Relaxed structures from a DFT study of these cases:
- an O vacancy with added H near the interface of amorphous HfO2 on amorphous In2O3
- an O vacancy near the interface of amorphous HfO2 on amorphous In2O3

They can include metastable forms and reference structures, such as a clean host or a free molecule. Learned potentials proposed many of the starting structures, and made any amorphous part.

A periodic cell (HHf40In52O157, charge +1), relaxed in r2SCAN:
250
Lattice="11 0 0 0 11 0 0 0 26.2338" pbc="T T T"
O 10.891 9.495 0.018
Hf 7.727 8.13 0.235
Hf 5.579 5.487 0.335
O 9.531 7.168 0.296
O 5.825 9.466 0.277
O 10.984 4.567 0.411
O 3.883 6.445 0.526
In 9.836 0.237 0.635
O 1.065 0.848 0.565
In 1.797 5.695 0.603
O 7.734 0.867 0.74
O 2.719 3.685 1
O 2.779 9.697 1.11
In 5.73 0.349 1.398
In 0.761 2.91 1.414
In 4.283 8.294 1.394
O 3.784 1.284 1.599
O 6.508 7.168 1.637
O 8.666 9.356 1.681
O 9.902 1.99 1.893
In 10.731 8.348 1.912
In 7.929 2.874 2.049
O 5.581 4.615 2.115
O 1.526 7.279 2.081
In 2.121 0.169 2.451
O 6.101 2.029 2.638
In 4.185 3.085 2.704
O 1.011 4.791 2.898
O 8.239 4.711 3.102
O 0.202 10.209 3.088
O 1.371 1.976 3.296
O 5.639 10.196 3.255
O 4.257 7.525 3.384
In 7.505 9.215 3.358
In 6.481 5.966 3.457
In 10.149 5.363 3.624
In 2.36 6.469 3.798
O 10.035 7.481 3.755
In 10.29 1.437 3.919
O 8.251 1.986 4.091
O 3.492 4.543 4.181
O 7.167 7.597 4.508
O 2.692 10.587 4.5
In 6.343 0.974 4.574
O 4.345 2.035 4.654
In 1.563 3.636 4.665
O 10.418 3.442 4.757
In 4.242 9.081 4.829
O 7.898 10.434 4.988
In 0.808 9.628 5.065
O 2.241 8.07 5.295
O 6.398 5.053 5.423
In 8.295 3.619 5.469
O 1.265 5.615 5.586
O 10.711 0.492 5.709
O 9.228 5.527 5.701
In 8.965 7.559 5.656
In 4.785 3.755 5.821
In 3.2 0.911 6.133
O 6.691 2.437 6.208
O 5.114 10.746 6.167
O 1.828 2.599 6.449
O 10.394 8.908 6.511
O 4.629 7.959 6.613
In 9.001 10.57 6.703
In 10.747 4.983 7.045
In 2.61 6.75 6.998
In 6.019 6.391 7.117
O 7.59 7.935 7.201
O 4.173 5.241 7.255
O 9.634 3.149 7.45
In 0.321 1.616 7.534
O 4.209 2.384 7.476
O 1.898 10.926 7.584
In 5.731 9.389 7.835
In 6.009 1.406 7.856
O 7.417 10.812 8.128
O 1.538 5.065 8.177
O 10.111 6.54 8.341
O 10.141 0.118 8.421
In 2.946 3.647 8.54
O 7.271 5.232 8.623
In 0.376 9.254 8.598
O 1.815 7.72 8.673
O 4.722 10.994 9.01
In 8.262 7.211 9.097
O 5.888 7.72 9.097
In 8.651 3.542 9.34
O 1.486 2.206 9.351
In 2.663 0.386 9.58
O 6.597 2.491 9.567
O 9.536 8.884 9.733
In 0.676 6.093 9.782
In 8.672 10.851 10.039
O 10.375 4.415 10.061
H 3.09 7.722 10.115
O 3.984 4.297 10.2
In 5.974 4.592 10.17
O 1.323 10.031 10.372
O 9.277 1.865 10.626
In 5.596 0.947 10.825
O 6.639 10.097 10.922
O 3.433 7.701 11.041
In 0.34 2.886 11.087
In 5.691 8.137 11.126
O 7.81 7.356 11.21
O 3.627 1.249 11.272
O 7.7 4.329 11.368
O 1.612 4.841 11.512
O 0.464 7.266 11.495
O 5.582 6.065 11.71
In 9.597 8.261 11.846
In 3.566 5.475 11.995
In 1.874 8.909 12.049
O 8.973 10.315 12.12
In 8.301 2.659 12.443
O 6.667 1.343 12.53
O 1.075 1.731 12.72
In 7.487 5.896 12.808
O 10.224 3.68 12.886
In 0.147 5.544 12.942
In 3.099 2.29 13.012
O 4.459 3.834 13.193
O 5.509 8.861 13.174
In 7.048 10.358 13.166
O 9.352 6.706 13.406
O 10.968 8.893 13.404
In 10.129 10.748 13.803
O 3.494 6.447 13.915
O 9.26 1.599 14.017
O 1.626 3.989 14.21
O 7.305 3.612 14.279
In 2.329 10.315 14.396
O 3.708 1.016 14.544
Hf 0.217 2.611 14.52
O 6.247 6.171 14.582
O 8.694 9.32 14.672
Hf 4.74 7.919 14.817
Hf 5.442 4.181 14.925
O 0.601 6.303 14.874
O 6.908 0.318 15.143
O 0.593 0.503 15.095
Hf 10.433 7.941 15.182
Hf 2.386 5.517 15.477
Hf 8.002 2.157 15.637
O 1.274 8.786 15.605
O 9.759 3.525 15.693
O 3.921 9.653 15.775
O 3.621 3.905 15.923
O 6.371 8.424 15.86
Hf 4.921 0.552 16.133
O 9.101 6.401 16.226
O 5.936 2.522 16.256
O 3.474 7.108 16.377
O 9.2 0.72 16.532
O 1.013 2.426 16.534
Hf 8.05 9.984 16.519
Hf 7.169 6.772 16.619
O 5.813 5.21 16.786
O 10.014 9.18 16.868
Hf 9.428 4.642 17.286
Hf 2.289 8.506 17.289
Hf 0.181 0.781 17.352
O 1.771 5.043 17.366
O 8.097 3.121 17.516
O 6.215 10.622 17.473
O 3.679 1.072 17.583
Hf 2.612 3.129 17.641
O 7.849 8.285 17.849
O 1.479 10.351 17.887
Hf 6.326 3.871 18.117
O 0.712 7.453 18.066
O 7.71 5.52 18.342
O 4.453 3.342 18.563
O 10.656 4.413 18.773
O 8.497 10.345 18.786
O 1.547 1.662 18.912
Hf 9.989 8.578 18.859
O 10.13 1.522 19.004
O 3.228 9.02 19.098
Hf 6.583 9.631 19.15
Hf 1.247 5.809 19.345
O 5.849 7.783 19.341
Hf 2.952 0.113 19.357
O 2.169 3.872 19.624
O 3.172 6.245 19.591
O 9.073 7.184 19.935
O 4.975 10.654 19.95
Hf 0.273 2.897 20.119
O 6.13 4.441 20.139
Hf 7.159 6.382 20.268
O 10.504 9.902 20.271
Hf 8.978 0.566 20.403
Hf 4.107 3.618 20.536
Hf 4.034 7.679 20.488
O 7.217 1.779 20.566
O 0.502 7.442 20.577
O 3.689 1.657 20.786
O 7.225 10.21 21.056
O 0.319 4.897 21.16
O 1.952 10.714 21.19
O 9.614 2.446 21.32
O 8.462 5.096 21.303
O 5.482 6.683 21.516
Hf 5.659 0.738 21.558
Hf 0.869 9.077 21.741
Hf 7.463 3.459 21.84
Hf 9.932 6.501 21.841
O 1.124 2.443 21.973
O 3.226 4.688 21.977
O 7.817 7.552 22.019
O 2.791 8.055 22.03
O 5.394 2.804 22.172
O 9.336 0.103 22.369
O 10.027 8.497 22.642
O 4.272 10.896 22.736
Hf 2.502 1.042 22.81
Hf 8.073 9.535 22.89
Hf 1.348 4.423 23.004
O 6.467 4.779 23.177
O 0.7 6.451 23.155
Hf 10.254 1.754 23.276
Hf 6.474 6.802 23.399
O 6.8 0.311 23.505
O 8.241 2.768 23.519
Hf 4.454 4.377 23.624
O 6.175 8.83 23.642
O 0.837 0.565 23.806
O 3.01 2.799 23.811
O 1.166 9.013 23.83
O 9.273 6.252 23.913
O 10.787 3.624 23.988
O 4.565 6.421 23.978
Hf 2.626 7.287 24.007
O 2.512 5.204 24.495
Hf 5.037 10.288 24.55
Hf 10.479 7.857 24.7
O 8.593 8.995 24.807
O 3.156 0.426 24.867
O 3.528 8.899 24.924
O 9.377 1.097 25.013
Hf 7.449 1.751 25.105
In 9.421 4.692 25.303
O 6.907 6.547 25.421
O 4.996 3.874 25.518
Hf 1.788 10.098 25.548
O 5.5 1.116 25.582
O 1.272 7.324 25.601
In 3.552 2.24 25.882
O 7.853 3.578 26.189

A periodic cell (HHf40In52O157, charge +1), relaxed in r2SCAN:
250
Lattice="11 0 0 0 11 0 0 0 26.2338" pbc="T T T"
O 10.88 9.481 0.009
Hf 7.719 8.117 0.228
Hf 5.573 5.472 0.326
O 9.525 7.157 0.298
O 5.821 9.454 0.271
O 10.971 4.558 0.388
O 3.879 6.431 0.525
O 1.047 0.835 0.566
In 1.792 5.675 0.576
In 9.826 0.22 0.658
O 7.718 0.861 0.752
O 2.702 3.67 0.994
O 2.773 9.679 1.115
In 5.711 0.335 1.399
In 0.737 2.902 1.402
In 4.284 8.28 1.396
O 3.766 1.271 1.596
O 6.488 7.159 1.626
O 8.649 9.349 1.671
O 9.877 1.992 1.903
In 10.719 8.325 1.898
In 7.897 2.866 2.044
O 5.574 4.599 2.106
O 1.514 7.249 2.061
In 2.1 0.159 2.448
O 6.078 2.01 2.648
In 4.173 3.073 2.692
O 0.962 4.76 2.88
O 0.177 10.195 3.05
O 8.197 4.699 3.117
O 5.601 10.175 3.246
O 1.339 1.964 3.29
In 7.483 9.214 3.346
O 4.267 7.495 3.392
In 6.414 5.982 3.459
In 10.114 5.372 3.602
In 2.351 6.452 3.77
O 10.029 7.488 3.757
In 10.263 1.47 3.936
O 8.221 1.999 4.1
O 3.477 4.532 4.151
O 7.153 7.598 4.493
O 2.647 10.585 4.505
In 6.303 0.965 4.591
In 1.556 3.623 4.635
O 4.315 2.025 4.656
O 10.404 3.457 4.819
In 4.21 9.074 4.833
In 0.751 9.598 5.017
O 7.854 10.451 4.964
O 2.215 8.069 5.242
In 8.203 3.659 5.417
O 6.346 5.056 5.423
O 1.264 5.612 5.541
O 9.179 5.526 5.646
O 10.689 0.496 5.703
In 8.922 7.551 5.678
In 4.746 3.739 5.825
In 3.169 0.903 6.136
O 6.657 2.43 6.23
O 5.059 10.719 6.17
O 1.811 2.605 6.433
O 10.331 8.933 6.475
O 4.572 7.948 6.639
In 8.957 10.597 6.675
In 10.737 4.934 6.925
In 2.581 6.766 6.957
O 4.114 5.233 7.221
In 5.961 6.374 7.16
O 7.515 7.938 7.19
In 0.293 1.647 7.527
O 4.171 2.376 7.498
O 9.654 3.163 7.517
O 1.856 10.953 7.613
In 5.983 1.433 7.92
In 5.678 9.384 7.866
O 1.482 5.079 8.149
O 7.378 10.81 8.108
O 9.94 6.427 8.231
O 10.088 0.154 8.406
In 2.919 3.689 8.542
O 1.638 7.769 8.506
In 0.377 9.391 8.55
O 7.225 5.209 8.632
O 4.699 10.988 9.048
In 8.189 7.236 9.094
O 5.889 7.723 9.14
O 1.462 2.227 9.352
In 8.726 3.676 9.373
In 2.654 0.412 9.594
In 0.552 6.254 9.595
O 6.551 2.434 9.665
O 9.579 8.852 9.692
In 8.618 10.838 10.003
O 3.985 4.405 10.142
In 5.992 4.508 10.218
O 10.437 4.557 10.21
O 1.318 10.043 10.401
O 9.296 1.894 10.603
In 5.565 0.891 10.921
O 6.67 10.073 10.921
In 0.277 2.873 11.061
O 7.882 7.364 11.217
In 5.679 8.091 11.197
O 3.578 1.257 11.307
O 7.797 4.31 11.322
O 0.588 7.13 11.476
O 3.572 7.607 11.516
O 5.724 5.985 11.748
O 1.838 4.407 11.806
In 9.701 8.227 11.796
In 3.657 5.539 11.982
In 1.991 8.844 11.988
O 9.059 10.306 12.045
In 8.29 2.64 12.444
O 6.724 1.266 12.57
O 0.904 1.611 12.699
In 2.885 2.576 12.779
In 7.633 5.881 12.796
O 10.223 3.663 12.923
In 0.235 5.473 12.914
O 4.553 3.741 13.072
O 5.696 8.836 13.239
In 7.229 10.307 13.214
O 0.023 8.964 13.325
In 10.532 10.999 13.304
O 9.49 6.714 13.385
O 9.245 1.543 14.01
O 7.283 3.685 14.22
O 3.944 6.035 14.192
O 1.588 3.919 14.348
In 2.325 10.349 14.383
O 3.55 1.405 14.627
Hf 0.137 2.61 14.617
O 6.512 6.279 14.586
O 0.796 6.43 14.738
O 8.67 9.209 14.72
Hf 5.391 4.334 14.795
Hf 4.829 7.927 14.822
O 0.573 0.524 15.1
Hf 10.464 8.029 15.113
O 6.934 0.336 15.157
H 3.343 2.224 15.15
Hf 2.424 5.505 15.539
O 4.077 9.845 15.505
Hf 7.965 2.211 15.597
O 1.278 8.876 15.62
O 9.705 3.574 15.687
O 3.609 3.802 15.92
O 6.231 8.417 16.063
Hf 5.002 0.574 16.157
O 5.926 2.583 16.2
O 9.241 6.443 16.252
O 3.371 7.256 16.321
Hf 8.119 10.057 16.5
O 9.165 0.818 16.57
O 0.928 2.416 16.616
Hf 7.247 6.794 16.555
O 5.758 5.321 16.721
O 10.099 9.355 16.889
Hf 9.425 4.668 17.316
Hf 0.126 0.711 17.353
O 1.806 5.04 17.402
Hf 2.146 8.468 17.367
O 8.051 3.173 17.494
O 6.243 10.695 17.487
O 3.685 1.057 17.571
Hf 2.579 3.09 17.685
O 7.938 8.328 17.81
O 1.497 10.347 17.923
Hf 6.261 3.936 18.014
O 0.616 7.407 18.093
O 7.693 5.561 18.281
O 4.433 3.342 18.558
O 10.661 4.392 18.789
Hf 9.919 8.592 18.833
O 8.492 10.369 18.802
O 1.559 1.637 18.945
O 10.139 1.491 19.032
O 3.229 8.996 19.086
Hf 6.592 9.634 19.133
O 5.883 7.785 19.341
Hf 2.957 0.095 19.357
Hf 1.234 5.78 19.4
O 3.159 6.251 19.585
O 2.165 3.854 19.653
O 9.072 7.16 19.929
O 4.979 10.627 19.948
Hf 0.274 2.865 20.134
O 6.141 4.427 20.09
Hf 7.158 6.36 20.254
O 10.484 9.862 20.278
Hf 8.974 0.555 20.428
Hf 4.129 3.603 20.538
Hf 4.047 7.673 20.48
O 7.222 1.748 20.6
O 0.524 7.394 20.623
O 3.707 1.639 20.782
O 7.221 10.181 21.054
O 0.312 4.866 21.18
O 1.953 10.692 21.19
O 9.612 2.43 21.339
O 8.461 5.076 21.294
O 5.483 6.652 21.503
Hf 5.655 0.718 21.559
Hf 0.863 9.056 21.738
Hf 7.47 3.439 21.84
Hf 9.924 6.483 21.846
O 1.122 2.414 21.985
O 3.227 4.666 21.977
O 7.816 7.53 22.015
O 2.806 8.038 22.027
O 5.397 2.796 22.166
O 9.335 0.079 22.388
O 10.024 8.475 22.646
O 4.268 10.878 22.738
Hf 2.496 1.016 22.815
Hf 8.067 9.511 22.888
Hf 1.348 4.398 23.015
O 6.469 4.759 23.177
O 0.689 6.421 23.179
Hf 10.252 1.728 23.294
Hf 6.476 6.78 23.392
O 6.796 0.291 23.508
O 8.238 2.756 23.53
Hf 4.456 4.358 23.622
O 6.169 8.809 23.638
O 0.835 0.541 23.817
O 3.007 2.779 23.811
O 1.168 8.994 23.82
O 9.257 6.233 23.911
O 10.787 3.599 23.995
O 4.565 6.4 23.974
Hf 2.628 7.272 24
O 2.513 5.188 24.502
Hf 5.033 10.268 24.551
Hf 10.476 7.836 24.698
O 8.586 8.974 24.803
O 3.149 0.403 24.87
O 3.526 8.879 24.923
O 9.371 1.082 25.031
Hf 7.44 1.73 25.108
In 9.401 4.664 25.288
O 6.905 6.528 25.416
O 4.986 3.855 25.518
Hf 1.78 10.072 25.549
O 5.49 1.1 25.582
O 1.277 7.326 25.599
In 3.538 2.223 25.878
O 7.832 3.566 26.188

A periodic cell (HHf40In52O157, charge +2, net moment 1 μB), relaxed in r2SCAN:
250
Lattice="11 0 0 0 11 0 0 0 26.2338" pbc="T T T"
O 10.891 9.494 0.015
Hf 7.725 8.131 0.243
Hf 5.562 5.493 0.33
O 9.53 7.174 0.308
O 5.824 9.467 0.275
O 10.973 4.564 0.413
O 3.866 6.451 0.525
In 9.833 0.233 0.643
O 1.063 0.848 0.56
In 1.783 5.694 0.628
O 7.731 0.866 0.744
O 2.713 3.686 0.998
O 2.778 9.702 1.111
In 5.724 0.351 1.396
In 0.756 2.904 1.402
In 4.278 8.297 1.395
O 3.78 1.286 1.594
O 6.492 7.176 1.636
O 8.662 9.362 1.684
O 9.899 1.991 1.893
In 10.727 8.353 1.912
In 7.924 2.871 2.043
O 5.571 4.621 2.108
O 1.526 7.292 2.089
In 2.119 0.173 2.451
O 6.093 2.033 2.637
In 4.179 3.089 2.7
O 1.002 4.801 2.893
O 8.217 4.7 3.136
O 0.194 10.217 3.08
O 1.365 1.981 3.293
O 5.626 10.2 3.257
O 4.258 7.521 3.39
In 7.496 9.226 3.359
In 6.445 5.984 3.455
In 10.139 5.375 3.614
In 2.355 6.475 3.803
O 10.037 7.491 3.762
In 10.289 1.448 3.922
O 8.248 1.977 4.085
O 3.485 4.548 4.177
O 7.16 7.605 4.505
O 2.68 10.588 4.503
In 6.331 0.98 4.57
O 4.333 2.038 4.653
In 1.56 3.639 4.656
O 10.413 3.457 4.769
In 4.232 9.085 4.828
In 0.791 9.622 5.049
O 7.877 10.435 4.998
O 2.231 8.076 5.302
In 8.259 3.647 5.413
O 6.369 5.07 5.418
O 1.265 5.619 5.583
O 10.711 0.495 5.709
O 9.207 5.537 5.692
In 8.951 7.569 5.655
In 4.767 3.76 5.82
In 3.188 0.914 6.131
O 6.681 2.456 6.195
O 5.102 10.755 6.174
O 1.822 2.6 6.446
O 10.384 8.915 6.514
O 4.614 7.966 6.616
In 8.996 10.587 6.696
In 10.736 4.968 7.006
In 2.596 6.758 7.002
In 6.005 6.4 7.111
O 7.574 7.945 7.202
O 4.16 5.246 7.268
In 0.313 1.629 7.535
O 4.2 2.387 7.478
O 9.643 3.146 7.468
O 1.887 10.926 7.605
In 6.008 1.421 7.845
In 5.725 9.401 7.826
O 7.412 10.826 8.127
O 1.52 5.059 8.165
O 10.086 6.514 8.325
O 10.136 0.125 8.424
In 2.943 3.657 8.537
O 7.261 5.246 8.625
In 0.374 9.277 8.578
O 1.794 7.724 8.693
O 4.72 0.015 9.017
In 8.255 7.217 9.087
O 5.869 7.74 9.099
In 8.648 3.55 9.334
O 1.482 2.216 9.363
In 2.665 0.405 9.581
O 6.599 2.508 9.561
O 9.535 8.889 9.732
In 0.641 6.07 9.755
In 8.662 10.861 10.026
O 10.35 4.416 10.113
H 3.076 7.758 10.109
O 3.983 4.266 10.218
In 5.967 4.608 10.163
O 1.304 10.066 10.392
O 9.267 1.867 10.642
In 5.584 0.98 10.816
O 6.632 10.123 10.925
O 3.407 7.747 11.043
In 0.327 2.867 11.096
In 5.684 8.16 11.118
O 7.793 7.368 11.209
O 3.61 1.213 11.312
O 7.683 4.35 11.384
O 1.609 4.845 11.516
O 0.4 7.236 11.468
O 5.557 6.088 11.697
In 9.572 8.278 11.843
In 3.564 5.454 12.003
In 1.782 8.821 11.959
O 8.956 10.309 12.121
In 8.291 2.678 12.449
O 6.645 1.376 12.53
O 1.049 1.693 12.742
In 7.476 5.923 12.8
O 10.226 3.683 12.905
In 0.131 5.542 12.927
In 3.08 2.295 13.024
In 7.015 10.389 13.142
O 4.456 3.832 13.207
O 5.473 8.884 13.161
O 9.361 6.763 13.413
O 0.109 8.967 13.356
In 10.144 10.779 13.756
O 3.462 6.497 13.886
O 9.264 1.608 14.016
O 1.649 3.963 14.206
O 7.324 3.607 14.294
O 3.687 0.98 14.536
Hf 0.213 2.621 14.538
O 6.236 6.162 14.565
In 2.286 10.369 14.589
O 8.803 9.305 14.664
O 0.611 6.3 14.847
Hf 4.764 7.904 14.809
Hf 5.461 4.163 14.93
O 6.943 0.291 15.124
O 0.562 0.5 15.121
Hf 10.444 7.938 15.19
Hf 2.397 5.513 15.467
Hf 8.02 2.146 15.646
O 1.317 8.762 15.601
O 9.763 3.522 15.707
O 6.431 8.42 15.808
O 3.957 9.639 15.758
O 3.635 3.906 15.921
Hf 4.959 0.55 16.145
O 5.946 2.494 16.244
O 9.126 6.403 16.223
O 3.499 7.097 16.371
O 9.214 0.709 16.541
O 1.023 2.416 16.541
Hf 8.085 9.963 16.51
Hf 7.192 6.767 16.617
O 5.842 5.195 16.776
O 10.04 9.145 16.879
Hf 9.431 4.638 17.303
Hf 2.313 8.461 17.336
Hf 0.19 0.781 17.383
O 1.775 5.041 17.351
O 8.102 3.111 17.524
O 6.237 10.608 17.454
O 3.696 1.063 17.568
Hf 2.623 3.131 17.641
O 7.848 8.277 17.839
O 1.515 10.341 17.85
Hf 6.34 3.869 18.131
O 0.724 7.437 18.063
O 7.724 5.519 18.344
O 4.466 3.332 18.56
O 10.668 4.404 18.773
O 8.517 10.329 18.781
O 1.56 1.651 18.914
Hf 10.006 8.569 18.883
O 10.137 1.523 19.012
O 3.248 9.017 19.101
Hf 6.598 9.625 19.149
Hf 2.97 0.108 19.362
Hf 1.253 5.797 19.355
O 5.859 7.783 19.354
O 2.183 3.869 19.615
O 3.171 6.266 19.564
O 9.069 7.186 19.942
O 4.994 10.661 19.934
Hf 0.284 2.89 20.131
O 6.137 4.439 20.139
Hf 7.163 6.378 20.285
O 10.524 9.906 20.272
Hf 8.982 0.561 20.41
Hf 4.122 3.604 20.539
Hf 4.044 7.668 20.505
O 7.227 1.775 20.564
O 0.499 7.444 20.566
O 3.696 1.646 20.783
O 7.238 10.203 21.05
O 0.33 4.89 21.154
O 1.968 10.699 21.184
O 9.624 2.438 21.325
O 8.474 5.088 21.301
O 5.483 6.672 21.524
Hf 5.672 0.731 21.563
Hf 7.476 3.452 21.846
Hf 0.879 9.07 21.752
Hf 9.936 6.495 21.851
O 1.138 2.436 21.969
O 3.238 4.685 21.965
O 7.82 7.54 22.026
O 2.791 8.043 22.035
O 5.404 2.795 22.168
O 9.34 0.096 22.37
O 10.031 8.492 22.642
O 4.278 10.885 22.729
Hf 2.513 1.035 22.809
Hf 8.076 9.529 22.895
Hf 1.359 4.416 23.004
O 0.705 6.443 23.148
O 6.474 4.774 23.173
Hf 10.26 1.742 23.284
Hf 6.483 6.796 23.415
O 6.805 0.306 23.496
O 8.251 2.767 23.526
Hf 4.46 4.375 23.622
O 6.175 8.825 23.637
O 0.844 0.551 23.797
O 3.017 2.795 23.803
O 1.169 9.001 23.837
O 9.275 6.246 23.917
O 10.799 3.614 23.986
O 4.575 6.415 23.993
Hf 2.627 7.279 24.022
O 2.522 5.197 24.485
Hf 5.037 10.281 24.551
Hf 10.477 7.854 24.71
O 8.589 8.987 24.808
O 3.16 0.425 24.86
O 3.527 8.896 24.929
O 9.379 1.085 25.014
Hf 7.45 1.745 25.108
In 9.421 4.675 25.294
O 6.914 6.54 25.429
O 4.998 3.872 25.516
Hf 1.788 10.103 25.549
O 5.502 1.112 25.575
O 1.265 7.303 25.603
In 3.553 2.241 25.878
O 7.857 3.567 26.188

A periodic cell (HHf40In52O157, charge +3), relaxed in r2SCAN:
250
Lattice="11 0 0 0 11 0 0 0 26.2338" pbc="T T T"
O 10.893 9.509 0.025
Hf 5.413 5.592 0.233
Hf 7.692 8.174 0.253
O 5.83 9.527 0.254
O 9.505 7.219 0.351
O 1.053 0.872 0.524
O 10.883 4.589 0.461
O 3.726 6.558 0.521
In 9.796 0.225 0.652
O 7.706 0.872 0.742
In 1.682 5.735 0.806
O 2.656 3.728 0.981
O 2.783 9.761 1.123
In 0.718 2.889 1.32
In 5.688 0.408 1.369
In 4.274 8.358 1.444
O 3.751 1.346 1.572
O 6.361 7.314 1.643
O 8.636 9.398 1.695
O 9.869 2.005 1.862
In 10.68 8.413 1.934
In 7.899 2.904 2
O 5.472 4.72 2.026
O 1.497 7.425 2.165
In 2.102 0.228 2.444
O 6.058 2.106 2.606
In 4.143 3.162 2.658
O 0.981 4.921 2.887
O 8.133 4.738 3.126
O 0.149 10.298 3.071
O 5.553 10.246 3.221
O 1.331 2.048 3.253
In 7.407 9.256 3.326
In 6.319 6.044 3.415
O 4.218 7.549 3.447
In 10.069 5.415 3.56
O 9.986 7.521 3.756
In 10.259 1.5 3.888
In 2.305 6.559 3.861
O 8.215 2.016 4.053
O 3.449 4.597 4.168
In 6.288 1.031 4.528
O 7.096 7.634 4.477
O 2.647 10.63 4.47
O 4.299 2.083 4.617
In 1.521 3.7 4.616
O 10.373 3.524 4.723
In 4.187 9.133 4.856
In 0.755 9.695 5.034
O 7.806 10.471 4.961
In 8.178 3.723 5.324
O 6.3 5.115 5.385
O 2.179 8.154 5.37
O 1.249 5.669 5.6
In 8.89 7.606 5.608
O 10.67 0.556 5.681
O 9.155 5.573 5.684
In 4.713 3.795 5.802
In 3.15 0.977 6.072
O 6.641 2.504 6.162
O 5.062 10.788 6.152
O 1.792 2.677 6.418
O 10.32 8.967 6.475
O 4.565 7.991 6.644
In 8.941 10.663 6.636
In 10.701 4.998 6.972
In 2.548 6.802 7.038
In 5.964 6.417 7.089
O 7.526 7.96 7.166
O 4.117 5.274 7.279
In 0.286 1.678 7.504
O 4.161 2.405 7.474
O 9.656 3.18 7.493
O 1.86 10.996 7.511
In 5.984 1.45 7.807
In 5.723 9.425 7.795
O 7.381 10.852 8.095
O 1.477 5.113 8.177
O 10.052 6.521 8.325
O 10.081 0.168 8.368
In 2.913 3.716 8.511
In 0.288 9.313 8.465
O 7.229 5.25 8.617
O 1.721 7.768 8.754
O 4.722 0.026 9.004
In 8.212 7.221 9.038
O 5.876 7.768 9.088
O 1.457 2.278 9.346
In 8.638 3.552 9.34
In 2.673 0.497 9.466
O 6.598 2.504 9.538
O 9.489 8.888 9.708
In 0.568 6.082 9.773
H 3.266 7.671 9.976
In 8.67 10.87 9.997
O 3.965 4.226 10.226
O 10.3 4.443 10.192
In 5.952 4.586 10.154
O 1.202 10.232 10.179
O 9.276 1.854 10.658
In 5.58 0.982 10.791
O 3.485 7.756 10.93
O 6.701 10.135 10.912
In 0.309 2.867 11.104
In 5.712 8.146 11.104
O 7.761 7.296 11.188
O 3.591 1.158 11.292
O 7.658 4.298 11.398
O 1.585 4.938 11.507
O 0.325 7.315 11.521
In 1.794 8.811 11.467
O 5.542 6.063 11.692
In 9.471 8.236 11.819
In 3.574 5.377 12.033
O 9.045 10.247 12.145
O 6.639 1.383 12.507
In 8.322 2.649 12.485
O 1.004 1.674 12.753
In 7.469 5.863 12.794
O 10.233 3.685 12.95
In 3.075 2.206 13.031
In 0.132 5.544 12.952
O 5.42 8.914 13.088
In 7.028 10.414 13.092
O 4.463 3.754 13.208
O 1.16 9.632 13.19
O 9.369 6.776 13.424
In 10.435 10.795 13.591
O 3.48 6.491 13.865
O 9.331 1.522 14.016
O 1.71 3.912 14.189
O 7.37 3.519 14.316
O 3.722 0.882 14.511
O 6.212 6.058 14.543
Hf 0.231 2.622 14.576
Hf 4.827 7.855 14.735
O 9.272 9.281 14.665
In 2.278 10.355 14.785
Hf 5.495 4.042 14.927
O 0.657 6.226 14.866
O 7.05 0.168 15.069
O 0.587 0.536 15.217
Hf 10.444 7.794 15.415
Hf 2.462 5.469 15.469
O 6.656 8.355 15.505
Hf 8.084 2.025 15.659
O 9.756 3.441 15.747
O 1.266 8.697 15.712
O 4.008 9.548 15.749
O 3.67 3.837 15.924
Hf 4.994 0.5 16.146
O 5.982 2.373 16.208
O 9.125 6.285 16.247
O 3.589 7.055 16.358
Hf 8.124 9.838 16.491
O 9.244 0.592 16.605
O 1.031 2.459 16.591
Hf 7.179 6.683 16.56
O 5.881 5.085 16.764
O 9.907 8.839 17.063
Hf 0.228 0.788 17.413
Hf 9.412 4.547 17.362
O 1.867 5.03 17.368
Hf 2.404 8.396 17.381
O 6.313 10.591 17.405
O 3.667 0.973 17.51
O 8.102 3.007 17.557
Hf 2.661 3.1 17.651
O 7.485 8.207 17.777
O 1.463 10.255 17.912
O 0.829 7.377 18.11
Hf 6.37 3.803 18.173
O 7.733 5.462 18.361
O 4.508 3.222 18.577
O 10.712 4.378 18.775
O 8.572 10.167 18.83
O 1.589 1.61 18.934
O 10.147 1.504 19.023
Hf 10.218 8.554 19.071
Hf 6.604 9.61 19.145
O 3.287 8.969 19.16
Hf 2.987 0.068 19.395
Hf 1.311 5.752 19.378
O 2.212 3.833 19.617
O 3.224 6.224 19.617
O 5.843 7.83 19.586
O 9.09 7.203 19.92
O 5.024 10.739 19.864
Hf 0.304 2.863 20.146
O 6.141 4.438 20.143
Hf 7.169 6.38 20.299
Hf 8.986 0.53 20.419
O 10.588 9.969 20.41
O 7.246 1.781 20.547
Hf 4.142 3.586 20.551
O 0.525 7.492 20.598
Hf 4.057 7.602 20.641
O 3.684 1.633 20.822
O 0.358 4.898 21.15
O 7.226 10.213 21.053
O 2.04 10.641 21.212
O 9.64 2.427 21.326
O 8.485 5.095 21.317
Hf 5.683 0.728 21.548
O 5.489 6.559 21.637
Hf 7.504 3.439 21.852
Hf 9.937 6.507 21.885
Hf 0.923 9.077 21.875
O 1.146 2.423 21.979
O 3.249 4.669 21.959
O 7.833 7.547 22.01
O 5.428 2.79 22.157
O 2.796 7.978 22.163
O 9.295 0.112 22.387
O 10.035 8.497 22.688
O 4.304 10.856 22.711
Hf 2.551 1.031 22.803
Hf 8.058 9.532 22.909
Hf 1.365 4.417 23.01
O 6.528 4.722 23.233
O 0.63 6.408 23.204
Hf 10.275 1.72 23.284
O 6.806 0.278 23.502
O 8.282 2.736 23.515
Hf 6.601 6.739 23.47
Hf 4.485 4.377 23.611
O 0.855 0.475 23.731
O 6.183 8.776 23.659
O 3.032 2.795 23.794
O 9.164 6.256 23.919
O 1.176 8.943 23.933
O 10.817 3.593 24.008
O 4.686 6.367 24.19
Hf 2.652 7.252 24.169
O 2.563 5.188 24.437
Hf 5.051 10.271 24.552
O 3.165 0.434 24.836
Hf 10.455 7.845 24.762
O 8.574 8.999 24.826
O 9.394 1.063 25.015
O 3.534 8.908 24.982
Hf 7.456 1.728 25.098
In 9.394 4.652 25.265
O 5.491 1.137 25.544
O 4.964 3.881 25.523
O 6.957 6.522 25.506
Hf 1.791 10.141 25.565
O 1.209 7.22 25.654
In 3.54 2.269 25.86
O 7.867 3.524 26.152
